Relaxed point defects in Ti2GaLiN4 (I-4)

Each is one defect in a periodic cell, named by the atoms that it adds and removes. Nearby atoms may have rearranged, and its site needn't be the most stable one. Unless it was free, the lattice is the bulk crystal's, which may come from another functional.

Al in place of one Ti atom (AlGa10Li10N40Ti19, charge +1), loosely relaxed in r2SCAN:
80
Lattice="4.553 0 9.0549 -9.1059 4.553 0 -4.553 -9.1059 0" pbc="T T T"
Ti -9.105 -4.554 0.005
Ga -6.849 -2.267 0.007
Ga -2.273 -2.278 0.037
Ti -9.122 -0.013 0.029
Ti -4.538 0.014 0.016
N -5.122 -7.384 0.838
N -3.975 -6.279 0.842
N -8.021 -5.731 1.089
N -10.189 -3.379 1.094
N -5.635 -3.388 1.075
N -8.065 -1.196 1.104
N -3.495 -1.187 1.108
N -10.158 1.196 1.122
N -5.595 1.195 1.093
N -8.017 3.389 1.072
Li -6.824 -4.578 2.308
Li -11.382 -4.539 2.312
Ti -9.123 -2.291 2.272
Ti -4.584 -2.289 2.253
Li -6.831 0.007 2.269
Ti -9.075 2.311 2.263
Ti -4.541 2.287 2.266
Li -2.129 -4.432 2.417
Li -2.41 -0.102 2.389
Al -4.539 -6.844 2.548
N -3.472 -3.339 3.405
N -10.197 -1.219 3.445
N -5.649 -1.227 3.438
N -1.068 -1.17 3.416
N -8.016 1.244 3.447
N -3.47 1.204 3.428
N -3.432 -7.898 3.519
N -5.66 -5.784 3.492
N -8.035 -3.335 3.457
N -5.631 3.323 3.458
Ga -9.101 -4.567 4.545
Ga -4.568 -4.547 4.509
Ga 0.003 -4.533 4.524
Ti -6.843 -2.271 4.531
Ti -2.283 -2.238 4.493
Ga -4.571 -0.002 4.533
Ti -2.275 2.246 4.544
Ti -2.257 -6.836 4.572
Ga 0.035 -0.007 4.58
Ti -6.817 2.275 4.551
N -1.201 -8.038 5.649
N -7.889 -5.681 5.608
N -3.339 -5.616 5.599
N -5.763 -3.454 5.592
N -1.225 -3.406 5.562
N -7.895 -1.064 5.618
N -3.34 -1.089 5.608
N -5.776 1.071 5.643
N 1.243 -1.098 5.664
N -1.215 1.063 5.65
Ti -6.765 -4.622 6.73
Ti -2.336 -4.456 6.725
Li -4.52 -6.844 6.8
Li -9.099 -2.272 6.755
Li -4.586 -2.256 6.797
Li 0.001 -2.269 6.813
Ti -6.85 -0.005 6.817
Ti -2.282 -0.014 6.811
Ti 2.307 -0.002 6.83
Li -4.548 2.261 6.818
N -1.224 -5.508 7.834
N -7.881 -3.582 7.837
N -5.707 -5.638 7.972
N -3.406 -3.459 7.973
N 1.178 -3.524 8.039
N -5.81 -1.075 8.033
N -1.183 -1.051 7.998
N 3.384 -1.038 8.045
N -3.374 1.036 7.997
N 1.262 1.078 8.03
Ga -2.252 -6.697 8.989
Ti -0.09 -4.576 9.012
Ti -9.006 -4.532 9.007
Ga -6.847 -2.404 8.995
Ga -2.26 2.265 9.05

Al in place of one Ti atom (AlGa10Li10N40Ti19, charge +3, atomic moments summing to 1.4 μB), loosely relaxed in r2SCAN:
80
Lattice="4.553 0 9.0549 -9.1059 4.553 0 -4.553 -9.1059 0" pbc="T T T"
Ti -4.563 -4.578 0.016
Ti -9.143 -4.49 0.029
Ga -6.838 -2.274 0.018
Ti -4.528 -0.062 0.014
Ti -9.1 0.024 0.017
N -3.528 -5.817 1.103
N -8.072 -5.717 1.088
N -5.61 -3.381 1.069
N -10.203 -3.336 1.108
N -8.059 -1.171 1.077
N -3.464 -1.213 1.088
N -5.589 1.166 1.079
N -10.136 1.263 1.101
N -0.421 0.49 1.333
N -8.66 4.077 1.33
Li -6.814 -4.556 2.267
Li -2.274 -4.554 2.261
Ti -4.559 -2.298 2.254
Ti -9.108 -2.249 2.271
Ti -0.079 -2.234 2.337
Li -6.851 0.008 2.254
Ti -4.555 2.276 2.271
Ti -4.464 -6.866 2.356
Li -11.297 -4.42 2.386
Li -2.366 -0.126 2.362
N -5.615 -5.829 3.431
N -3.479 -3.361 3.421
N -8.028 -3.326 3.424
N -5.644 -1.216 3.4
N -3.459 1.214 3.423
N -8.049 1.27 3.41
N -5.648 3.336 3.423
N -10.183 -1.192 3.452
N -1.133 -1.238 3.53
N -3.426 -7.852 3.569
Ga -4.551 -4.557 4.516
Ga -9.095 -4.544 4.514
Ga 0.011 -4.527 4.533
Ti -6.831 -2.258 4.499
Ga -4.576 -0.012 4.508
Ti -6.826 2.275 4.52
Ti -2.282 2.259 4.528
Ti -2.217 -6.782 4.598
Ti -2.335 -2.312 4.562
Ga -0.011 -0.008 4.603
N -1.194 -8.032 5.64
N -7.872 -5.632 5.595
N -3.327 -5.603 5.644
N -1.215 -3.454 5.624
N -5.756 -3.45 5.566
N -7.871 -1.057 5.592
N -3.378 -1.102 5.614
N 1.209 -1.115 5.61
N -5.776 1.081 5.587
N -1.246 1.071 5.64
Li -4.554 -6.823 6.705
Ti -6.79 -4.536 6.721
Li -9.071 -2.232 6.737
Ti 2.259 -0.015 6.748
Li -4.558 2.245 6.721
Ti -2.28 -4.5 6.794
Li -4.585 -2.263 6.798
Li 0.004 -2.3 6.804
Ti -2.3 -0.052 6.777
Ti -6.824 0.009 6.79
N -7.873 -3.45 7.851
N 3.344 -1.102 7.866
N -3.36 1.081 7.945
N -5.723 -5.597 7.963
N -1.203 -5.637 7.951
N -3.388 -3.485 7.991
N 1.18 -3.523 7.995
N -1.195 -1.061 7.981
N -5.74 -1.028 7.999
N 1.166 1.046 7.961
Al -9.092 -4.549 8.527
Ga -2.582 -6.595 8.777
Ga -1.975 2.039 8.763
Ga -6.834 -2.279 9.027
Ga 2.282 -2.274 9.023

Al in place of one Ti atom (AlGa10Li10N40Ti19, atomic moments summing to 0.7 μB), loosely relaxed in r2SCAN:
80
Lattice="4.553 0 9.0549 -9.1059 4.553 0 -4.553 -9.1059 0" pbc="T T T"
Ga -6.81 -6.847 0.009
Ti -9.108 -4.554 0.019
Ti -4.537 -4.561 0.004
Ga -6.827 -2.282 0.025
Ti -9.113 -0.001 0.008
Ti -4.553 0.002 0.002
Ga -6.837 2.282 0.016
N -5.592 -7.92 1.063
N -8.04 -5.75 1.101
N -3.505 -5.743 1.065
N -10.174 -3.357 1.097
N -5.602 -3.367 1.104
N -8.055 -1.192 1.098
N -3.495 -1.189 1.078
N -10.167 1.198 1.08
N -5.608 1.194 1.092
N -8.057 3.369 1.097
Al -4.551 -6.83 2.147
Li -2.294 -4.567 2.24
Li -11.403 -4.546 2.248
Li -2.254 0.016 2.237
Li -6.813 -4.557 2.25
Ti -9.111 -2.275 2.27
Ti -4.542 -2.275 2.264
Ti -0.011 -2.271 2.263
Li -6.831 0.002 2.272
Ti -4.553 2.275 2.27
N -3.587 -7.808 3.447
N -5.521 -5.853 3.445
N -8.012 -3.343 3.438
N -3.456 -3.332 3.443
N -10.201 -1.216 3.447
N -5.635 -1.223 3.442
N -1.102 -1.217 3.441
N -8.03 1.225 3.444
N -3.464 1.218 3.449
N -5.654 3.343 3.435
Ti -2.297 -6.796 4.534
Ga -9.108 -4.554 4.519
Ga -4.519 -4.553 4.527
Ga -0.002 -4.55 4.533
Ti -6.823 -2.281 4.526
Ti -2.276 -2.276 4.536
Ga -4.555 -0.002 4.531
Ga -0.036 0.002 4.529
Ti -2.261 2.245 4.534
Ti -6.838 2.28 4.526
N -1.238 -8.01 5.579
N -7.869 -5.649 5.583
N -3.326 -5.631 5.645
N -5.763 -3.484 5.599
N -1.218 -3.464 5.62
N -7.88 -1.088 5.605
N -3.34 -1.089 5.621
N 1.207 -1.068 5.597
N -5.775 1.092 5.605
N -1.235 1.079 5.646
Li -4.555 -6.829 6.819
Ti -6.821 -4.563 6.788
Ti -2.269 -4.539 6.816
Li -9.105 -2.274 6.788
Li -4.558 -2.287 6.8
Li 0.002 -2.27 6.794
Ti -6.825 0.001 6.787
Ti -2.295 -0.01 6.814
Ti 2.266 0.01 6.78
Li -4.556 2.28 6.786
N -7.905 -3.503 7.949
N 3.35 -1.05 7.949
N -5.744 -5.609 7.984
N -1.196 -5.607 7.971
N -3.369 -3.494 7.995
N 1.199 -3.497 7.959
N -5.74 -1.055 7.965
N -1.199 -1.061 7.986
N -3.371 1.062 7.982
N 1.187 1.057 7.967
Ti -0.009 -9.097 9.047
Ga 2.276 -2.272 9.042
Ga -6.847 -2.261 9.053

Al in place of one Ti atom (AlGa10Li10N40Ti19, charge +2, atomic moments summing to 0.8 μB), loosely relaxed in r2SCAN:
80
Lattice="4.553 0 9.0549 -9.1059 4.553 0 -4.553 -9.1059 0" pbc="T T T"
Ti -9.103 -4.555 0.008
Ga -6.843 -2.271 0.009
Ga -2.275 -2.278 0.042
Ti -9.115 -0.009 0.034
Ti -4.547 0.01 0.016
N -5.095 -7.322 0.876
N -4.021 -6.338 0.876
N -8.01 -5.739 1.083
N -10.194 -3.373 1.091
N -5.618 -3.408 1.056
N -8.063 -1.203 1.103
N -3.497 -1.188 1.105
N -10.16 1.197 1.121
N -5.597 1.201 1.088
N -8.034 3.408 1.055
Li -6.816 -4.578 2.307
Li -11.384 -4.542 2.311
Ti -9.12 -2.286 2.278
Ti -4.582 -2.295 2.251
Li -6.83 0.006 2.268
Ti -9.079 2.318 2.26
Ti -4.54 2.281 2.268
Li -2.113 -4.421 2.437
Li -2.428 -0.114 2.405
Al -4.537 -6.848 2.63
N -3.474 -3.341 3.408
N -5.647 -1.234 3.435
N -1.069 -1.168 3.416
N -8.017 1.249 3.436
N -3.473 1.205 3.434
N -5.629 3.325 3.448
N -3.418 -7.914 3.542
N -5.667 -5.77 3.516
N -8.033 -3.336 3.454
N -10.193 -1.22 3.452
Ga -9.1 -4.57 4.539
Ga -4.565 -4.536 4.529
Ga 0.007 -4.523 4.517
Ti -6.844 -2.271 4.529
Ti -2.285 -2.237 4.495
Ga -4.571 -0.007 4.531
Ti -6.814 2.275 4.541
Ti -2.246 -6.837 4.584
Ga 0.03 -0.018 4.593
Ti -2.286 2.246 4.557
N -7.898 -5.678 5.617
N -3.331 -5.613 5.607
N -5.771 -3.453 5.605
N -1.223 -3.405 5.563
N -7.891 -1.055 5.613
N -3.342 -1.091 5.611
N -5.774 1.073 5.635
N -1.196 -8.047 5.654
N 1.245 -1.109 5.663
N -1.22 1.062 5.653
Ti -6.776 -4.618 6.731
Ti -2.326 -4.455 6.722
Li -9.094 -2.27 6.737
Li -4.528 -6.847 6.786
Li -4.579 -2.251 6.786
Li -0.004 -2.263 6.808
Ti -6.848 0.005 6.802
Ti -2.287 -0.016 6.814
Ti 2.307 -0.015 6.819
Li -4.547 2.254 6.815
N -1.2 -5.525 7.829
N -7.904 -3.562 7.844
N -5.718 -5.623 7.978
N -3.398 -3.472 7.979
N 1.173 -3.514 8.031
N -5.803 -1.067 8.02
N -1.186 -1.054 8.001
N 3.391 -1.044 8.046
N -3.375 1.038 8.002
N 1.253 1.071 8.01
Ga -2.311 -6.674 8.92
Ga -6.778 -2.431 8.93
Ti -0.069 -4.573 8.993
Ti -9.03 -4.529 9.001
Ga -2.267 2.267 9.053

Al in place of one Ti atom (AlGa20Li20N80Ti39, charge -1), relaxed in r2SCAN:
160
Lattice="9.1059 4.553 -9.0549 4.553 -9.1059 -9.0549 -4.553 9.1059 -9.0549" pbc="T T T"
N 8.023 3.335 -23.718
Ti 6.847 6.837 -22.663
Ti 6.833 2.282 -22.638
N 7.887 1.086 -21.552
N 5.772 3.471 -21.555
N 7.886 5.632 -21.558
N 5.78 8.028 -21.558
Ti 6.829 0.001 -20.374
Li 4.549 2.283 -20.37
Li 9.111 2.28 -20.377
Ti 6.834 4.559 -20.382
Li 4.56 6.834 -20.38
N 7.914 -1.058 -19.196
N 5.744 1.059 -19.197
N 10.299 1.057 -19.192
N 3.358 3.501 -19.187
N 7.919 3.498 -19.197
N 5.745 5.612 -19.197
N 5.741 10.164 -19.194
Ga 11.418 -2.302 -18.078
Ti -0.007 0.019 -18.085
Ti 4.548 0.005 -18.11
Ti 9.11 -0.004 -18.11
Ga 2.24 2.303 -18.079
Ga 6.832 2.279 -18.113
Ti 4.554 4.555 -18.111
Ga 6.828 6.831 -18.113
Ti 4.551 9.109 -18.11
N 8.045 -3.362 -17.028
N 12.634 -3.36 -17.004
N 1.059 -1.194 -17.01
N 5.606 -1.189 -17.026
N 10.163 -1.194 -17.031
N 3.495 1.194 -17.031
N 8.05 1.19 -17.026
N 1.023 3.36 -17.005
N 5.612 3.363 -17.028
N 3.5 5.747 -17.023
N 8.049 5.746 -17.026
N 5.608 7.917 -17.025
N 3.495 10.298 -17.027
Li 11.406 -4.54 -15.863
Ti 9.108 -2.276 -15.851
Ti 4.549 2.277 -15.851
Li 2.259 4.537 -15.86
Ti 4.553 -2.277 -15.848
Li 2.262 0.021 -15.833
Li 6.829 0 -15.846
Al -0.001 2.277 -15.847
Ti 9.104 2.277 -15.847
Li 6.828 4.554 -15.847
Ti 4.553 6.831 -15.845
Li 2.276 9.106 -15.847
Ti 4.552 11.386 -15.842
N 5.639 -3.332 -14.668
N 10.186 -3.336 -14.683
N 3.469 -1.224 -14.67
N 8.021 -1.219 -14.666
N 5.637 1.22 -14.666
N 10.189 1.225 -14.67
N 1.083 1.253 -14.688
N -1.084 3.3 -14.688
N 3.47 3.338 -14.684
N 8.019 3.334 -14.668
N 1.082 5.773 -14.662
N 5.639 5.775 -14.667
N 3.466 7.885 -14.667
N 1.086 10.329 -14.667
N 5.638 10.323 -14.665
Ga 4.553 -4.551 -13.58
Ga 9.11 -4.545 -13.589
Ti 2.276 -2.277 -13.581
Ti 6.83 -2.274 -13.583
Ga 0.026 0.036 -13.615
Ga 4.548 0 -13.583
Ga 9.11 0.001 -13.583
Ti 2.258 2.271 -13.607
Ti 6.827 2.276 -13.583
Ga -0.026 4.518 -13.615
Ga 4.548 4.547 -13.589
Ga 9.104 4.553 -13.58
Ti 2.271 6.826 -13.582
Ti 6.829 6.829 -13.58
Ga -0.002 9.11 -13.58
Ga 4.554 9.103 -13.58
N 5.771 -5.638 -12.496
N 3.334 -3.468 -12.496
N 7.886 -3.465 -12.499
N 1.223 -1.081 -12.505
N 5.773 -1.085 -12.497
N 3.324 1.079 -12.503
N 7.885 1.086 -12.497
N 1.218 3.475 -12.503
N 5.771 3.466 -12.499
N -1.224 5.635 -12.506
N 3.332 5.636 -12.5
N 7.886 5.64 -12.497
N 1.218 8.022 -12.496
N 5.774 8.017 -12.495
N -1.222 10.196 -12.496
Li 4.553 -6.83 -11.309
Ti 2.281 -4.558 -11.311
Ti 6.831 -4.552 -11.315
Li 4.557 -2.284 -11.312
Ti 2.277 -0.001 -11.323
Ti 6.829 0 -11.319
Li 0 2.276 -11.329
Li 4.545 2.273 -11.325
Li 9.101 2.284 -11.312
Ti 2.271 4.548 -11.327
Ti -2.277 4.555 -11.324
Ti 6.827 4.553 -11.315
Li -0.006 6.826 -11.323
Li 4.556 6.824 -11.315
Ti -2.282 9.111 -11.311
N 5.75 -8.048 -10.135
N 3.355 -5.61 -10.135
N 5.751 -3.504 -10.135
N 3.364 -1.057 -10.139
N 7.915 -1.055 -10.142
N 1.19 1.058 -10.141
N 5.743 1.057 -10.141
N -1.191 3.496 -10.142
N 3.36 3.495 -10.142
N 7.907 3.505 -10.135
N 1.186 5.608 -10.142
N 5.747 5.607 -10.132
N -1.194 8.05 -10.138
Ga 6.829 -2.28 -9.056
Ti 0 0.002 -9.057
Ti 4.553 -0.001 -9.055
Ga 2.277 2.276 -9.057
Ga 6.829 2.282 -9.056
Ti -0.002 4.553 -9.057
Ti 4.55 4.553 -9.056
Ga 2.273 6.829 -9.058
Ti 4.559 -4.57 -9.03
Ga 2.283 -2.28 -9.049
Ga -2.284 6.835 -9.049
N 3.492 -3.358 -7.955
N 1.054 -1.19 -7.972
N 5.609 -1.191 -7.972
N 3.495 1.19 -7.97
N 1.055 3.361 -7.971
N 5.604 3.36 -7.968
N -1.057 5.744 -7.972
Li 2.29 -4.573 -6.778
Ti 4.552 -2.279 -6.787
Li 2.275 -0.001 -6.79
Ti -0.001 2.277 -6.791
Ti 4.552 2.276 -6.79
Li -2.277 4.554 -6.791
Li 2.277 4.552 -6.792
N 3.467 -1.215 -5.61
N 1.083 1.221 -5.612
N -1.085 3.333 -5.612
N 3.466 3.332 -5.611
Ti 2.275 -2.274 -4.527
Ti 2.275 2.279 -4.525
N 1.217 -1.083 -3.441
